Relaxed crystal structures

WGeSi (I4mm), relaxed in r2SCAN+rVV10:
{"group": "I4mm", "cell": {"a": 3.26, "c": 7.978}, "sites": [["W", "2a", 0, 0, 0], ["Si", "2a", 0, 0, 0.3413], ["Ge", "2a", 0, 0, 0.6682]]}

MoGeSi (I4mm), relaxed in r2SCAN+rVV10:
{"group": "I4mm", "cell": {"a": 3.253, "c": 7.995}, "sites": [["Mo", "2a", 0, 0, 0], ["Si", "2a", 0, 0, 0.342], ["Ge", "2a", 0, 0, 0.6679]]}

MoGeSi (P4/nmm), relaxed in r2SCAN+rVV10:
{"group": "P4/nmm", "origin": 2, "cell": {"a": 3.252, "c": 8.009}, "sites": [["Mo", "2c", 0.25, 0.25, 0.2416], ["Si", "2c", 0.25, 0.25, 0.9192], ["Ge", "2c", 0.25, 0.25, 0.5931]]}

TaSiAs (P4/nmm), relaxed in optB86b-vdW:
{"group": "P4/nmm", "origin": 2, "cell": {"a": 3.503, "c": 7.884}, "sites": [["Ta", "2c", 0.25, 0.25, 0.2549], ["Si", "2a", 0.75, 0.25, 0], ["As", "2c", 0.25, 0.25, 0.6113]]}

YAlSi (Cmcm), relaxed in optB86b-vdW:
{"group": "Cmcm", "cell": {"a": 3.989, "b": 10.296, "c": 5.701}, "sites": [["Y", "4c", 0, 0.3072, 0.25], ["Al", "4a", 0, 0, 0], ["Si", "4c", 0, 0.6012, 0.25]]}
